Relaxed structures: Pbcn Mo2C(010) on Fm-3m Li2Te(111)

3 cells of Mo2C(010) on 4 of Li2Te(111), with [100] along [10-1]; the film is strained by +1.7% and −2.9% in the plane and +0.9% along its normal. The learned potential PET-MAD placed the film on the substrate, for up to three pairs of terminations. DFT then relaxed up to 6 Å on each side of the interface, with the rest of the substrate held and the rest of the film rigid, and the same atoms of each slab alone.

The interface (24 C, 40 Li, 48 Mo and 20 Te atoms), relaxed in r2SCAN+rVV10:
132
Lattice="4.5849 0 0 0 15.8825 0 0 0 43.2" pbc="T T F"
Li 2.299 1.327 7.129
Li 0.007 5.297 7.129
Li 2.299 9.268 7.129
Li 0.007 13.238 7.129
Te 0.005 2.649 7.796
Te 2.297 6.619 7.796
Te 0.005 10.59 7.796
Te 2.297 14.561 7.796
Li 0.007 0.005 8.762
Li 2.3 3.975 8.762
Li 0.007 7.946 8.762
Li 2.3 11.917 8.762
Li 4.584 2.646 10.607
Li 2.292 6.617 10.607
Li 4.584 10.588 10.607
Li 2.292 14.558 10.607
Te 0 0 11.545
Te 2.292 3.971 11.545
Te 0 7.941 11.545
Te 2.292 11.912 11.545
Li 2.292 1.324 12.481
Li 0 5.294 12.481
Li 2.292 9.265 12.481
Li 0 13.236 12.481
Li 0 0 14.353
Li 2.292 3.971 14.353
Li 0 7.941 14.353
Li 2.292 11.912 14.353
Te 2.292 1.324 15.289
Te 0 5.294 15.289
Te 2.292 9.265 15.289
Te 0 13.236 15.289
Li 0 2.647 16.225
Li 2.292 6.618 16.225
Li 0 10.588 16.225
Li 2.292 14.559 16.225
Li 2.292 1.324 18.096
Li 0 5.294 18.096
Li 2.292 9.265 18.096
Li 0 13.236 18.096
Te 4.543 10.603 18.886
Te 2.285 6.604 18.982
Te 2.327 14.582 19.027
Te 0.029 2.64 19.23
Li 4.579 7.976 19.753
Li 2.208 11.993 19.864
Li 2.341 4.018 20.01
Li 0.061 15.687 20.17
Li 4.266 10.46 21.488
Li 2.203 6.669 21.729
Li 0.175 2.906 22.036
Te 4.481 8.051 22.478
Te 1.941 11.392 22.575
Te 2.366 4.205 23.043
Te 0.379 15.713 23.162
Li 2.723 1.47 23.33
Li 2.281 13.816 23.612
Li 2.11 8.681 23.759
Li 4.232 11.728 23.897
Li 4.115 6.028 23.966
C 2.976 7.245 25.291
C 3.102 12.674 25.308
C 2.987 1.93 25.352
Mo 4.154 3.559 25.536
Mo 4.246 8.841 25.497
Mo 1.916 11.013 25.502
Mo 1.77 0.352 25.628
Mo 1.826 5.613 25.57
Mo 4.267 14.283 25.584
C 3.035 4.618 26.848
Mo 4.245 6.375 26.825
Mo 1.809 8.211 26.785
C 3.073 9.924 26.785
Mo 4.31 11.65 26.792
Mo 1.829 13.486 26.821
Mo 4.215 1.091 26.888
Mo 1.789 2.886 26.873
C 3.03 15.225 26.881
C 0.734 1.983 28.443
C 0.757 7.278 28.389
Mo 4.133 9.034 28.429
Mo 1.966 10.8 28.432
C 0.752 12.562 28.396
Mo 1.946 0.23 28.496
Mo 4.125 3.744 28.464
Mo 1.942 5.513 28.459
Mo 4.125 14.317 28.476
Mo 4.155 1.071 29.928
Mo 1.919 2.894 29.919
C 0.738 4.635 29.916
Mo 4.162 6.383 29.907
Mo 1.917 8.176 29.901
C 0.752 9.918 29.898
Mo 4.169 11.661 29.91
Mo 1.915 13.459 29.919
C 0.744 15.206 29.924
Mo 1.867 0.236 31.477
C 3.038 1.979 31.465
Mo 4.211 3.72 31.477
Mo 1.867 5.53 31.477
C 3.038 7.273 31.465
Mo 4.211 9.014 31.477
Mo 1.867 10.824 31.477
C 3.038 12.567 31.465
Mo 4.211 14.308 31.477
Mo 4.213 1.097 32.949
Mo 1.863 2.856 32.949
C 3.039 4.623 32.946
Mo 4.213 6.391 32.949
Mo 1.863 8.15 32.949
C 3.039 9.918 32.946
Mo 4.213 11.685 32.949
Mo 1.863 13.444 32.949
C 3.039 15.212 32.946
Mo 1.972 0.241 34.534
Mo 4.1 3.712 34.536
Mo 1.972 5.535 34.534
Mo 4.1 9.006 34.536
Mo 1.972 10.829 34.534
Mo 4.1 14.3 34.536
C 0.743 1.975 34.561
C 0.743 7.269 34.561
C 0.743 12.564 34.561
Mo 4.114 0.898 35.772
Mo 1.958 3.05 35.774
Mo 4.114 6.193 35.772
Mo 1.958 8.344 35.774
Mo 4.114 11.487 35.772
Mo 1.958 13.639 35.774
C 0.75 4.625 36.104
C 0.75 9.919 36.104
C 0.75 15.213 36.104

The strained slab of Pbcn Mo2C(010) alone (24 C and 48 Mo atoms), relaxed in r2SCAN+rVV10:
72
Lattice="4.5849 0 0 0 15.8825 0 0 0 24" pbc="T T F"
C 3.025 1.977 6.623
C 3.025 7.271 6.623
C 3.025 12.565 6.623
Mo 1.795 0.397 6.918
Mo 4.256 3.557 6.919
Mo 1.795 5.691 6.919
Mo 4.256 8.851 6.919
Mo 1.795 10.985 6.918
Mo 4.256 14.145 6.919
Mo 4.256 1.061 8.132
Mo 1.795 2.893 8.132
C 3.025 4.624 8.12
Mo 4.256 6.355 8.132
Mo 1.795 8.187 8.132
C 3.025 9.918 8.119
Mo 4.256 11.649 8.132
Mo 1.795 13.481 8.132
C 3.025 15.212 8.119
C 0.733 1.977 9.714
C 0.733 7.271 9.714
C 0.733 12.565 9.714
Mo 1.94 0.198 9.755
Mo 4.11 3.756 9.756
Mo 1.94 5.492 9.756
Mo 4.11 9.05 9.756
Mo 1.94 10.787 9.755
Mo 4.11 14.344 9.756
Mo 4.151 1.082 11.222
Mo 1.9 2.873 11.221
C 0.733 4.624 11.219
Mo 4.151 6.376 11.222
Mo 1.9 8.167 11.222
C 0.733 9.918 11.219
Mo 4.151 11.67 11.222
Mo 1.9 13.461 11.221
C 0.733 15.213 11.219
Mo 1.854 0.235 12.781
C 3.025 1.977 12.769
Mo 4.198 3.719 12.781
Mo 1.854 5.529 12.781
C 3.025 7.271 12.769
Mo 4.198 9.013 12.781
Mo 1.854 10.823 12.781
C 3.025 12.566 12.769
Mo 4.198 14.307 12.781
Mo 4.2 1.095 14.253
Mo 1.85 2.854 14.253
C 3.025 4.622 14.25
Mo 4.2 6.389 14.253
Mo 1.85 8.149 14.253
C 3.025 9.916 14.25
Mo 4.2 11.684 14.253
Mo 1.85 13.443 14.253
C 3.025 15.211 14.25
Mo 1.959 0.24 15.838
Mo 4.087 3.71 15.84
Mo 1.959 5.534 15.838
Mo 4.087 9.005 15.84
Mo 1.959 10.828 15.838
Mo 4.087 14.299 15.84
C 0.73 1.974 15.865
C 0.73 7.268 15.865
C 0.73 12.562 15.865
Mo 4.1 0.897 17.077
Mo 1.945 3.049 17.078
Mo 4.1 6.191 17.077
Mo 1.945 8.343 17.078
Mo 4.1 11.485 17.077
Mo 1.945 13.637 17.078
C 0.736 4.623 17.408
C 0.736 9.917 17.408
C 0.736 15.212 17.408

The interface (24 C, 40 Li, 48 Mo and 20 Te atoms), relaxed in r2SCAN+rVV10:
132
Lattice="4.5849 0 0 0 15.8825 0 0 0 43.2" pbc="T T F"
Li 2.299 1.327 7.182
Li 0.007 5.297 7.182
Li 2.299 9.268 7.182
Li 0.007 13.238 7.182
Te 0.005 2.649 7.849
Te 2.297 6.619 7.849
Te 0.005 10.59 7.849
Te 2.297 14.561 7.849
Li 0.007 0.005 8.815
Li 2.3 3.975 8.815
Li 0.007 7.946 8.815
Li 2.3 11.917 8.815
Li 4.584 2.646 10.661
Li 2.292 6.617 10.661
Li 4.584 10.588 10.661
Li 2.292 14.558 10.661
Te 0 0 11.598
Te 2.292 3.971 11.598
Te 0 7.941 11.598
Te 2.292 11.912 11.598
Li 2.292 1.324 12.534
Li 0 5.294 12.534
Li 2.292 9.265 12.534
Li 0 13.236 12.534
Li 0 0 14.406
Li 2.292 3.971 14.406
Li 0 7.941 14.406
Li 2.292 11.912 14.406
Te 2.292 1.324 15.342
Te 0 5.294 15.342
Te 2.292 9.265 15.342
Te 0 13.236 15.342
Li 0 2.647 16.278
Li 2.292 6.618 16.278
Li 0 10.588 16.278
Li 2.292 14.559 16.278
Li 2.292 1.324 18.15
Li 0 5.294 18.15
Li 2.292 9.265 18.15
Li 0 13.236 18.15
Te 2.299 14.592 18.971
Te 0.029 2.641 19.125
Te 4.517 10.563 19.051
Te 2.326 6.624 19.17
Li 2.196 11.967 19.769
Li 0 15.851 19.941
Li 2.327 4.007 20.011
Li 0.056 7.883 20.092
Li 2.37 14.605 21.684
Li 4.086 10.614 21.756
Li 0.118 2.462 21.939
Te 1.684 12.238 22.43
Te 0.07 15.699 22.736
Te 2.468 3.653 22.879
Li 2.852 6.458 22.974
Te 0.238 8.184 23.077
Li 2.424 0.938 23.287
Li 3.99 12.316 23.871
Li 1.614 10.277 23.965
Li 0.955 5.468 24.181
C 2.744 6.115 25.21
C 2.638 0.764 25.322
C 2.824 11.282 25.303
Mo 1.819 13.113 25.338
Mo 1.609 2.494 25.427
Mo 1.75 7.891 25.436
Mo 3.733 9.504 25.421
Mo 3.655 14.85 25.363
Mo 3.555 4.289 25.491
C 0.443 13.979 26.718
C 0.338 3.408 26.823
C 0.425 8.648 26.842
Mo 3.781 1.66 26.905
Mo 1.556 5.114 26.898
Mo 3.8 6.892 26.925
Mo 1.584 10.442 26.89
Mo 3.826 12.245 26.898
Mo 1.587 15.719 26.923
Mo 1.561 2.494 28.35
Mo 3.825 9.578 28.35
Mo 1.593 13.067 28.324
Mo 3.807 14.875 28.31
C 0.387 0.74 28.383
Mo 3.806 4.29 28.386
C 0.416 6.028 28.407
Mo 1.586 7.76 28.362
C 0.407 11.33 28.382
Mo 3.854 1.641 29.91
C 2.686 3.378 29.928
Mo 1.52 5.121 29.931
Mo 3.859 6.939 29.919
C 2.699 8.681 29.92
Mo 1.532 10.423 29.912
Mo 3.856 12.238 29.905
C 2.698 13.978 29.905
Mo 1.533 15.712 29.906
C 2.692 0.739 31.413
Mo 1.524 2.479 31.407
Mo 3.861 4.293 31.408
C 2.692 6.033 31.413
Mo 1.524 7.773 31.407
Mo 3.861 9.587 31.408
C 2.692 11.327 31.413
Mo 1.524 13.067 31.407
Mo 3.861 14.881 31.408
C 0.399 3.384 32.94
C 0.399 8.678 32.94
C 0.399 13.973 32.94
Mo 3.819 1.647 32.959
Mo 1.562 5.123 32.957
Mo 3.819 6.942 32.959
Mo 1.562 10.417 32.957
Mo 3.819 12.236 32.959
Mo 1.562 15.711 32.957
Mo 1.573 2.472 34.437
Mo 3.813 4.291 34.442
Mo 1.573 7.766 34.437
Mo 3.813 9.586 34.442
Mo 1.573 13.06 34.437
Mo 3.813 14.88 34.442
C 0.399 0.736 34.486
C 0.399 6.031 34.486
C 0.399 11.325 34.486
Mo 3.643 1.648 35.821
Mo 1.731 5.116 35.822
Mo 3.643 6.942 35.821
Mo 1.731 10.41 35.822
Mo 3.643 12.236 35.821
Mo 1.731 15.705 35.822
C 2.689 3.384 36.064
C 2.689 8.678 36.064
C 2.689 13.973 36.064

The strained slab of Pbcn Mo2C(010) alone (24 C and 48 Mo atoms), relaxed in r2SCAN+rVV10:
72
Lattice="4.5849 0 0 0 15.8825 0 0 0 24" pbc="T T F"
C 2.692 0.743 6.596
C 2.693 6.038 6.597
C 2.693 11.332 6.597
Mo 1.792 2.512 6.774
Mo 3.594 4.269 6.774
Mo 1.792 7.806 6.774
Mo 3.594 9.563 6.774
Mo 1.792 13.101 6.774
Mo 3.594 14.857 6.774
C 0.4 3.39 8.107
C 0.4 8.684 8.107
C 0.401 13.979 8.107
Mo 3.784 1.679 8.265
Mo 1.602 5.102 8.265
Mo 3.784 6.973 8.266
Mo 1.602 10.396 8.265
Mo 3.784 12.267 8.266
Mo 1.602 15.691 8.265
C 0.401 0.743 9.712
Mo 1.582 2.478 9.676
Mo 3.804 4.303 9.676
C 0.401 6.037 9.712
Mo 1.582 7.772 9.676
Mo 3.804 9.597 9.676
C 0.401 11.332 9.712
Mo 1.582 13.066 9.676
Mo 3.804 14.891 9.676
C 2.693 3.39 11.248
C 2.693 8.684 11.248
C 2.693 13.979 11.248
Mo 3.86 1.646 11.253
Mo 1.526 5.135 11.253
Mo 3.86 6.94 11.253
Mo 1.526 10.429 11.253
Mo 3.86 12.234 11.253
Mo 1.526 15.723 11.253
C 2.693 0.743 12.748
Mo 1.524 2.484 12.742
Mo 3.862 4.297 12.743
C 2.693 6.038 12.748
Mo 1.524 7.778 12.742
Mo 3.862 9.592 12.743
C 2.693 11.332 12.748
Mo 1.524 13.072 12.742
Mo 3.862 14.886 12.743
Mo 3.82 1.652 14.294
C 0.4 3.389 14.274
Mo 1.563 5.127 14.292
Mo 3.82 6.946 14.294
C 0.4 8.683 14.274
Mo 1.563 10.422 14.292
Mo 3.82 12.241 14.294
C 0.4 13.978 14.274
Mo 1.563 15.716 14.292
C 0.399 0.741 15.821
Mo 1.574 2.477 15.772
Mo 3.814 4.296 15.777
C 0.399 6.035 15.821
Mo 1.574 7.771 15.772
Mo 3.814 9.59 15.777
C 0.399 11.33 15.821
Mo 1.574 13.065 15.772
Mo 3.814 14.885 15.777
Mo 3.644 1.653 17.156
Mo 1.731 5.121 17.157
Mo 3.644 6.947 17.156
Mo 1.731 10.415 17.157
Mo 3.644 12.241 17.156
Mo 1.731 15.709 17.157
C 2.69 3.389 17.399
C 2.69 8.683 17.399
C 2.69 13.977 17.399
